Relaxed structures from a DFT study of an adlayer of Cp on Ru(0001)

They can include metastable forms and reference structures, such as a clean host or a free molecule. Learned potentials proposed many of the starting structures, and made any amorphous part.

A slab (C35H35Ru100), relaxed in rev-vdW-DF2 with the first 50 atoms held:
170
Lattice="13.5531 0 0 -6.7765 11.7373 0 0 0 25" pbc="T T F"
Ru 0 1.565 6
Ru 2.711 1.565 6
Ru 5.421 1.565 6
Ru 8.132 1.565 6
Ru 10.842 1.565 6
Ru -1.355 3.912 6
Ru 1.355 3.912 6
Ru 4.066 3.912 6
Ru 6.777 3.912 6
Ru 9.487 3.912 6
Ru -2.711 6.26 6
Ru 0 6.26 6
Ru 2.711 6.26 6
Ru 5.421 6.26 6
Ru 8.132 6.26 6
Ru -4.066 8.607 6
Ru -1.355 8.607 6
Ru 1.355 8.607 6
Ru 4.066 8.607 6
Ru 6.776 8.607 6
Ru -5.421 10.955 6
Ru -2.711 10.955 6
Ru 0 10.955 6
Ru 2.711 10.955 6
Ru 5.421 10.955 6
Ru 1.355 0.782 8.138
Ru 4.066 0.782 8.138
Ru 6.777 0.782 8.138
Ru 9.487 0.782 8.138
Ru 12.198 0.782 8.138
Ru 0 3.13 8.138
Ru 2.711 3.13 8.138
Ru 5.421 3.13 8.138
Ru 8.132 3.13 8.138
Ru 10.843 3.13 8.138
Ru -1.355 5.477 8.138
Ru 1.355 5.477 8.138
Ru 4.066 5.477 8.138
Ru 6.777 5.477 8.138
Ru 9.487 5.477 8.138
Ru -2.711 7.825 8.138
Ru 0 7.825 8.138
Ru 2.711 7.825 8.138
Ru 5.421 7.825 8.138
Ru 8.132 7.825 8.138
Ru -4.066 10.172 8.138
Ru -1.355 10.172 8.138
Ru 1.355 10.172 8.138
Ru 4.066 10.172 8.138
Ru 6.777 10.172 8.138
Ru -1.364 3.906 10.243
Ru -4.057 8.617 10.248
Ru 0.004 10.963 10.244
Ru 5.426 10.958 10.245
Ru 0.009 1.556 10.279
Ru 2.717 1.555 10.274
Ru 5.428 1.561 10.268
Ru 8.131 1.583 10.29
Ru 10.835 1.573 10.264
Ru 1.36 3.917 10.271
Ru 4.07 3.927 10.267
Ru 6.788 3.917 10.269
Ru 9.484 3.917 10.28
Ru 2.716 6.243 10.298
Ru 5.413 6.246 10.291
Ru -2.712 6.267 10.279
Ru 0.001 6.268 10.285
Ru 8.124 6.26 10.255
Ru -1.354 8.607 10.274
Ru 1.363 8.585 10.25
Ru 4.066 8.6 10.272
Ru 6.761 8.611 10.257
Ru -5.433 10.949 10.286
Ru -2.717 10.959 10.284
Ru 2.708 10.965 10.265
Ru 6.759 0.79 12.313
Ru 9.501 0.799 12.303
Ru 12.206 0.789 12.349
Ru 0 3.125 12.331
Ru 2.741 3.123 12.311
Ru 5.459 3.139 12.287
Ru 10.848 3.136 12.321
Ru 6.805 5.453 12.324
Ru 2.718 7.802 12.318
Ru 5.414 7.821 12.293
Ru -4.081 10.17 12.319
Ru 1.365 10.185 12.315
Ru 4.029 10.153 12.322
Ru 1.412 0.755 12.362
Ru 4.081 0.812 12.393
Ru 8.162 3.081 12.431
Ru -1.344 5.487 12.354
Ru 1.372 5.47 12.429
Ru 4.092 5.469 12.438
Ru 9.451 5.476 12.38
Ru -2.758 7.81 12.367
Ru -0.024 7.875 12.39
Ru 8.083 7.873 12.351
Ru -1.37 10.208 12.355
Ru 6.742 10.202 12.389
C 2.957 1.738 14.193
H 2.848 2.859 14.246
C 12.306 0.312 14.448
H 8.11 1.395 14.354
C 0.157 3.467 14.432
C -1.119 4.157 14.36
H 5.55 5.646 14.435
C 8.297 5.941 14.379
C 7.753 7.297 14.418
C -3.438 7.456 14.445
C -4.692 8.217 14.435
C 1.007 9.019 14.428
C 1.057 10.463 14.42
C -0.32 10.931 14.386
C 4.149 11.615 14.355
C 1.184 4.51 14.506
C -0.891 5.576 14.453
C 0.559 5.777 14.524
C 9.727 6.028 14.466
C -0.373 8.593 14.471
C 5.449 9.701 14.474
C -1.205 9.8 14.466
C 4.088 10.174 14.451
C 6.347 10.81 14.492
H 3.935 7.791 14.624
H 6.196 0.191 14.731
H 10.098 0.52 14.663
C 1.894 0.868 14.675
H 0.852 1.136 14.7
C 8.266 2.451 14.653
H -2.06 3.689 14.664
C 4.488 5.612 14.737
C 4.179 1.223 14.765
H 5.097 1.791 14.825
H 7.759 5.082 14.782
H 1.825 8.382 14.762
H -4.75 9.243 14.805
H 6.783 7.471 14.874
H 5.7 8.721 14.86
H 3.284 9.64 14.945
H -2.191 9.846 14.921
H 1.823 11.04 14.931
H 12.542 1.194 15.047
H 6.144 3.135 14.976
H 2.164 4.371 14.952
H 10.278 5.256 14.992
H -1.583 6.219 14.98
H 1.04 6.625 14.993
H 7.297 10.739 14.999
H 0.253 2.586 15.058
H -0.663 7.737 15.066
H -2.633 7.816 15.091
C 3.856 6.857 15.17
H 10.417 2.271 15.383
C 7.151 3.064 15.372
C 9.422 2.685 15.527
C -4.302 11.703 15.618
C 3.835 0.202 15.694
C 4.182 4.662 15.802
H 4.541 3.641 15.88
H -4.846 11.004 16.253
C 3.182 6.647 16.355
H -2.248 11.464 16.385
C 7.607 3.659 16.524
C 9.025 3.412 16.624
C 3.406 5.286 16.756
H 2.592 7.381 16.906
H 7.008 4.241 17.224
H 9.666 3.737 17.443
H 3.025 4.825 17.668

A slab (C35H35Ru100), relaxed in rev-vdW-DF2 with the first 50 atoms held:
170
Lattice="13.5531 0 0 -6.7765 11.7373 0 0 0 25" pbc="T T F"
Ru 0 1.565 6
Ru 2.711 1.565 6
Ru 5.421 1.565 6
Ru 8.132 1.565 6
Ru 10.842 1.565 6
Ru -1.355 3.912 6
Ru 1.355 3.912 6
Ru 4.066 3.912 6
Ru 6.777 3.912 6
Ru 9.487 3.912 6
Ru -2.711 6.26 6
Ru 0 6.26 6
Ru 2.711 6.26 6
Ru 5.421 6.26 6
Ru 8.132 6.26 6
Ru -4.066 8.607 6
Ru -1.355 8.607 6
Ru 1.355 8.607 6
Ru 4.066 8.607 6
Ru 6.776 8.607 6
Ru -5.421 10.955 6
Ru -2.711 10.955 6
Ru 0 10.955 6
Ru 2.711 10.955 6
Ru 5.421 10.955 6
Ru 1.355 0.782 8.138
Ru 4.066 0.782 8.138
Ru 6.777 0.782 8.138
Ru 9.487 0.782 8.138
Ru 12.198 0.782 8.138
Ru 0 3.13 8.138
Ru 2.711 3.13 8.138
Ru 5.421 3.13 8.138
Ru 8.132 3.13 8.138
Ru 10.843 3.13 8.138
Ru -1.355 5.477 8.138
Ru 1.355 5.477 8.138
Ru 4.066 5.477 8.138
Ru 6.777 5.477 8.138
Ru 9.487 5.477 8.138
Ru -2.711 7.825 8.138
Ru 0 7.825 8.138
Ru 2.711 7.825 8.138
Ru 5.421 7.825 8.138
Ru 8.132 7.825 8.138
Ru -4.066 10.172 8.138
Ru -1.355 10.172 8.138
Ru 1.355 10.172 8.138
Ru 4.066 10.172 8.138
Ru 6.777 10.172 8.138
Ru -4.058 8.604 10.233
Ru 6.757 8.608 10.24
Ru 0.005 10.963 10.249
Ru 0.01 1.573 10.259
Ru 2.704 1.56 10.26
Ru 5.417 1.579 10.268
Ru 8.133 1.558 10.292
Ru 10.84 1.58 10.291
Ru -1.348 3.911 10.292
Ru 1.344 3.921 10.273
Ru 4.075 3.923 10.275
Ru 6.779 3.896 10.252
Ru 9.494 3.908 10.277
Ru -2.706 6.259 10.273
Ru 0.015 6.258 10.278
Ru 2.709 6.268 10.3
Ru 5.413 6.262 10.267
Ru 8.141 6.252 10.263
Ru -1.352 8.599 10.271
Ru 1.358 8.601 10.262
Ru 4.057 8.612 10.285
Ru 5.428 10.942 10.287
Ru -5.432 10.962 10.272
Ru -2.716 10.968 10.274
Ru 2.717 10.953 10.3
Ru 12.194 0.749 12.31
Ru 4.06 0.806 12.316
Ru -1.396 5.525 12.342
Ru 1.358 5.482 12.338
Ru 4.07 5.5 12.32
Ru 6.774 5.499 12.311
Ru 9.509 5.482 12.32
Ru -2.713 7.824 12.311
Ru -0.015 7.82 12.313
Ru 5.415 7.824 12.307
Ru 8.129 7.805 12.29
Ru -1.39 10.15 12.325
Ru -4.07 10.174 12.336
Ru 1.342 10.176 12.329
Ru 6.791 0.747 12.38
Ru 1.373 0.82 12.365
Ru 9.523 0.793 12.374
Ru 2.76 3.145 12.366
Ru 5.458 3.144 12.41
Ru 8.127 3.113 12.351
Ru 0.017 3.154 12.421
Ru 10.845 3.162 12.363
Ru 2.711 7.782 12.399
Ru 6.815 10.144 12.39
Ru 4.055 10.175 12.386
C 11.167 0.049 14.218
H 12.242 0.459 14.152
H -0.923 5.618 14.215
C 7.861 4.683 14.349
C -4.103 8.784 14.306
C 2.725 2.381 14.444
H 11.623 3.145 14.422
C 7.653 3.252 14.448
C 2.224 3.729 14.426
C 6.583 5.357 14.435
C 8.305 7.908 14.4
H 2.485 8.467 14.352
C -0.095 9.538 14.362
C -4.521 10.158 14.449
C 0.959 10.517 14.412
C -1.106 11.627 14.442
C 7.097 0.107 14.464
C 1.583 1.449 14.461
C 0.382 2.286 14.519
C 6.194 3.045 14.528
C 0.757 3.664 14.485
C 5.561 4.322 14.499
C 7.146 8.768 14.455
C 7.554 10.146 14.504
C -1.366 10.208 14.459
H 8.814 5.136 14.641
C -1.979 5.389 14.551
H -3.113 8.393 14.552
C 2.578 7.396 14.665
H 0.046 8.5 14.669
H 5.083 9.697 14.734
H 4.922 0.599 14.795
H 10.117 1.944 14.819
H 2.753 4.589 14.829
H 6.193 8.407 14.833
H 3.693 2.128 14.874
C 11.151 4.036 14.861
H 4.574 4.523 14.904
H 6.437 6.32 14.913
H 8.38 6.958 14.92
H 1.892 10.306 14.925
C 4.386 10.497 14.91
H 7.562 0.928 14.995
C 10.255 0.887 14.989
H -0.525 1.949 15.018
H 8.352 2.634 15.005
H 0.181 4.424 15.002
H -2.211 9.795 14.991
H -3.914 10.907 14.954
H 1.628 0.577 15.11
H 5.763 2.203 15.061
H 6.974 10.888 15.053
H 0.428 6.832 15.179
H 4.762 7.43 15.172
C 1.487 6.779 15.41
C 3.774 7.058 15.41
C -2.453 6.215 15.622
H -2.19 7.259 15.781
C 10.415 4.072 16.05
C 3.579 10.602 16.049
C 9.814 0.169 16.1
C 10.393 5.415 16.518
C 2.01 6.112 16.502
C 3.435 6.28 16.502
H 9.973 3.224 16.569
H 3.42 9.805 16.776
H 9.152 0.546 16.88
H 1.437 5.548 17.237
H 4.124 5.882 17.246
H 9.935 5.75 17.448

A slab (C35H35Ru100), relaxed in rev-vdW-DF2 with the first 50 atoms held:
170
Lattice="13.5531 0 0 -6.7765 11.7373 0 0 0 25" pbc="T T F"
Ru 0 1.565 6
Ru 2.711 1.565 6
Ru 5.421 1.565 6
Ru 8.132 1.565 6
Ru 10.842 1.565 6
Ru -1.355 3.912 6
Ru 1.355 3.912 6
Ru 4.066 3.912 6
Ru 6.777 3.912 6
Ru 9.487 3.912 6
Ru -2.711 6.26 6
Ru 0 6.26 6
Ru 2.711 6.26 6
Ru 5.421 6.26 6
Ru 8.132 6.26 6
Ru -4.066 8.607 6
Ru -1.355 8.607 6
Ru 1.355 8.607 6
Ru 4.066 8.607 6
Ru 6.776 8.607 6
Ru -5.421 10.955 6
Ru -2.711 10.955 6
Ru 0 10.955 6
Ru 2.711 10.955 6
Ru 5.421 10.955 6
Ru 1.355 0.782 8.138
Ru 4.066 0.782 8.138
Ru 6.777 0.782 8.138
Ru 9.487 0.782 8.138
Ru 12.198 0.782 8.138
Ru 0 3.13 8.138
Ru 2.711 3.13 8.138
Ru 5.421 3.13 8.138
Ru 8.132 3.13 8.138
Ru 10.843 3.13 8.138
Ru -1.355 5.477 8.138
Ru 1.355 5.477 8.138
Ru 4.066 5.477 8.138
Ru 6.777 5.477 8.138
Ru 9.487 5.477 8.138
Ru -2.711 7.825 8.138
Ru 0 7.825 8.138
Ru 2.711 7.825 8.138
Ru 5.421 7.825 8.138
Ru 8.132 7.825 8.138
Ru -4.066 10.172 8.138
Ru -1.355 10.172 8.138
Ru 1.355 10.172 8.138
Ru 4.066 10.172 8.138
Ru 6.777 10.172 8.138
Ru -4.058 8.617 10.24
Ru 5.41 10.949 10.249
Ru 0.011 1.566 10.256
Ru 2.73 1.563 10.287
Ru 5.42 1.557 10.272
Ru 8.129 1.577 10.282
Ru 10.849 1.567 10.269
Ru -1.376 3.916 10.253
Ru 1.36 3.912 10.254
Ru 4.056 3.913 10.272
Ru 6.78 3.91 10.275
Ru 9.48 3.908 10.289
Ru 5.413 6.247 10.278
Ru -2.707 6.26 10.282
Ru -0.003 6.265 10.28
Ru 2.717 6.258 10.297
Ru 8.122 6.255 10.252
Ru -1.352 8.605 10.278
Ru 1.365 8.594 10.264
Ru 4.062 8.621 10.28
Ru 6.765 8.604 10.264
Ru -5.418 10.955 10.268
Ru -2.712 10.96 10.277
Ru 0.006 10.96 10.266
Ru 2.727 10.951 10.294
Ru 1.365 0.772 12.302
Ru 6.753 0.766 12.312
Ru 9.499 0.804 12.297
Ru 12.203 0.792 12.328
Ru 0.004 3.112 12.324
Ru 2.717 3.15 12.312
Ru 5.406 3.125 12.295
Ru 10.835 3.126 12.326
Ru 6.815 5.444 12.3
Ru 2.712 7.83 12.341
Ru 5.398 7.778 12.314
Ru 8.106 7.839 12.326
Ru -4.062 10.173 12.307
Ru 6.8 10.161 12.309
Ru 4.01 0.803 12.416
Ru 8.102 3.098 12.411
Ru -1.313 5.476 12.376
Ru 1.382 5.473 12.388
Ru 4.093 5.481 12.403
Ru 9.464 5.459 12.388
Ru -2.739 7.793 12.37
Ru -0.019 7.872 12.375
Ru -1.378 10.208 12.382
Ru 1.389 10.193 12.368
Ru 4.096 10.208 12.444
H 5.631 7.256 14.183
C 13.438 0.046 14.325
H 2.542 1.842 14.319
H 9.602 0.984 14.355
H 7.03 1.683 14.423
C 0.372 3.268 14.428
C -0.891 3.97 14.4
C 1.424 4.288 14.427
C 8.396 6.061 14.421
C 4.665 6.7 14.36
C 8.061 7.483 14.434
C -4.24 8.205 14.4
C 1.1 9.228 14.44
C 6.715 10.342 14.429
C 0.922 10.655 14.439
C -0.524 10.903 14.413
C 12.066 0.488 14.45
H 5.712 4.707 14.48
C -0.649 5.394 14.464
C 0.811 5.582 14.494
C 9.823 5.913 14.489
C -3.141 7.266 14.458
C -0.197 8.567 14.459
C -1.202 9.643 14.483
C 5.344 9.885 14.526
H 0.746 0.65 14.618
C 3.415 1.211 14.589
C 7.842 2.397 14.627
C 4.46 11.005 14.552
H -1.834 3.524 14.717
H -4.132 9.245 14.715
H 5.803 0.074 14.807
C 9.213 1.929 14.764
H 2.436 4.107 14.792
C 4.86 5.315 14.782
H 7.728 5.288 14.797
H 1.993 8.731 14.795
H 11.807 1.418 14.944
H 4.926 2.85 14.89
H 7.528 9.836 14.942
H 1.597 11.349 14.933
H 0.494 2.337 14.975
H 10.278 5.064 14.997
H 1.307 6.426 14.964
H -2.259 7.518 15.039
H 7.187 7.855 14.965
H 5.098 8.932 14.968
H -2.166 9.562 14.974
H -1.307 6.019 15.059
H -0.324 7.681 15.079
H 3.519 10.97 15.101
C 4.498 1.925 15.264
C 3.756 7.267 15.344
H -4.488 11.126 15.346
H 3.48 8.31 15.425
C 3.109 0.087 15.482
C 7.632 3.299 15.736
C 9.794 2.565 15.868
C 4.096 5.092 15.942
H 6.689 3.767 16.01
H 10.791 2.409 16.273
C 3.424 6.29 16.272
C 4.845 1.255 16.414
C 8.809 3.403 16.46
H 4.063 4.168 16.516
C 3.97 0.115 16.552
H 5.651 1.521 17.096
H 2.756 6.425 17.123
H 8.96 4.017 17.348
H -2.779 11.135 17.372

A slab (C35H35Ru100), relaxed in rev-vdW-DF2 with the first 50 atoms held:
170
Lattice="13.5531 0 0 -6.7765 11.7373 0 0 0 25" pbc="T T F"
Ru 0 1.565 6
Ru 2.711 1.565 6
Ru 5.421 1.565 6
Ru 8.132 1.565 6
Ru 10.842 1.565 6
Ru -1.355 3.912 6
Ru 1.355 3.912 6
Ru 4.066 3.912 6
Ru 6.777 3.912 6
Ru 9.487 3.912 6
Ru -2.711 6.26 6
Ru 0 6.26 6
Ru 2.711 6.26 6
Ru 5.421 6.26 6
Ru 8.132 6.26 6
Ru -4.066 8.607 6
Ru -1.355 8.607 6
Ru 1.355 8.607 6
Ru 4.066 8.607 6
Ru 6.776 8.607 6
Ru -5.421 10.955 6
Ru -2.711 10.955 6
Ru 0 10.955 6
Ru 2.711 10.955 6
Ru 5.421 10.955 6
Ru 1.355 0.782 8.138
Ru 4.066 0.782 8.138
Ru 6.777 0.782 8.138
Ru 9.487 0.782 8.138
Ru 12.198 0.782 8.138
Ru 0 3.13 8.138
Ru 2.711 3.13 8.138
Ru 5.421 3.13 8.138
Ru 8.132 3.13 8.138
Ru 10.843 3.13 8.138
Ru -1.355 5.477 8.138
Ru 1.355 5.477 8.138
Ru 4.066 5.477 8.138
Ru 6.777 5.477 8.138
Ru 9.487 5.477 8.138
Ru -2.711 7.825 8.138
Ru 0 7.825 8.138
Ru 2.711 7.825 8.138
Ru 5.421 7.825 8.138
Ru 8.132 7.825 8.138
Ru -4.066 10.172 8.138
Ru -1.355 10.172 8.138
Ru 1.355 10.172 8.138
Ru 4.066 10.172 8.138
Ru 6.777 10.172 8.138
Ru 1.363 3.922 10.241
Ru -2.722 6.253 10.249
Ru -0.01 1.561 10.251
Ru 2.714 1.565 10.282
Ru 5.418 1.569 10.281
Ru 8.138 1.562 10.296
Ru 10.834 1.552 10.278
Ru -1.368 3.909 10.264
Ru 4.069 3.91 10.278
Ru 6.787 3.899 10.264
Ru 9.484 3.926 10.281
Ru 0.004 6.26 10.268
Ru 2.71 6.264 10.278
Ru 5.427 6.265 10.269
Ru 8.147 6.256 10.295
Ru -4.059 8.609 10.268
Ru -1.344 8.607 10.255
Ru 1.374 8.605 10.286
Ru 4.064 8.599 10.271
Ru 6.774 8.619 10.28
Ru -5.427 10.95 10.287
Ru -2.731 10.958 10.253
Ru 0.004 10.954 10.254
Ru 2.701 10.956 10.271
Ru 5.424 10.953 10.274
Ru 12.235 0.749 12.3
Ru -0.026 3.142 12.327
Ru 8.134 3.135 12.342
Ru 10.819 3.082 12.314
Ru -1.331 5.464 12.31
Ru 1.36 5.477 12.306
Ru -2.706 7.832 12.325
Ru 0.011 7.814 12.302
Ru 5.399 7.811 12.309
Ru 8.144 7.851 12.301
Ru -4.072 10.167 12.325
Ru -1.351 10.152 12.325
Ru 1.362 10.192 12.312
Ru 4.049 10.169 12.294
Ru 1.331 0.761 12.387
Ru 4.108 0.78 12.375
Ru 6.802 0.775 12.389
Ru 9.513 0.787 12.403
Ru 2.681 3.096 12.372
Ru 5.401 3.175 12.374
Ru 4.043 5.511 12.386
Ru 6.807 5.497 12.368
Ru 9.516 5.512 12.443
Ru 2.656 7.844 12.416
Ru 6.744 10.139 12.405
H 11.053 2.553 14.182
C -1.458 7.075 14.32
H 8.188 7.945 14.33
H 1.191 8.872 14.321
C 0.258 1.35 14.42
C 10.086 2 14.361
C -0.076 2.773 14.433
C 1.176 3.494 14.401
C 6.502 4.484 14.436
C -1.404 5.635 14.432
C 6.342 5.913 14.445
C 4.899 6.178 14.424
C -2.831 7.517 14.443
H 5.64 8.689 14.403
C -0.974 10.298 14.428
C -2.241 10.993 14.399
C 0.072 11.325 14.428
H 11.127 0.003 14.486
C 4.769 0.681 14.463
C 6.228 0.877 14.494
C 1.685 1.202 14.489
C 2.274 2.554 14.459
C 5.199 3.84 14.459
C 4.207 4.927 14.487
C -2.773 5.178 14.53
C 9.893 6.296 14.551
H -0.598 7.681 14.612
C 2.064 8.243 14.593
C 6.462 9.398 14.594
H 1.285 4.532 14.72
C 7.834 8.923 14.7
H -3.182 10.542 14.716
C 10.279 0.617 14.79
H 13.142 0.578 14.795
H 7.39 3.972 14.784
H 4.459 7.091 14.818
H 1.086 11.149 14.793
H -0.589 5.129 14.94
H -3.087 8.448 14.937
H 3.566 9.889 14.893
H 2.141 0.352 14.994
H 6.719 1.723 14.967
H 3.154 2.804 15.043
H -0.949 3.145 14.966
H 10.534 4.224 14.972
H 3.241 4.855 14.975
H 7.024 6.59 14.954
H -0.845 9.367 14.973
H 4.106 1.299 15.06
H 5.065 2.952 15.074
H 8.956 6.26 15.105
C 9.177 2.573 15.341
C 3.145 8.961 15.267
H 8.903 3.617 15.417
H 0.944 6.418 15.352
C 1.762 7.119 15.487
C 6.276 10.302 15.705
C -5.119 9.555 15.802
C 9.513 0.4 15.949
H 5.341 10.776 15.992
H -4.12 9.389 16.198
C 8.842 1.6 16.273
C 3.495 8.291 16.417
C 7.466 10.397 16.41
H 2.702 11.215 16.526
C 2.623 7.149 16.556
H 8.174 1.74 17.123
H 4.3 8.561 17.099
H -5.917 11.011 17.294
H 2.655 6.432 17.376
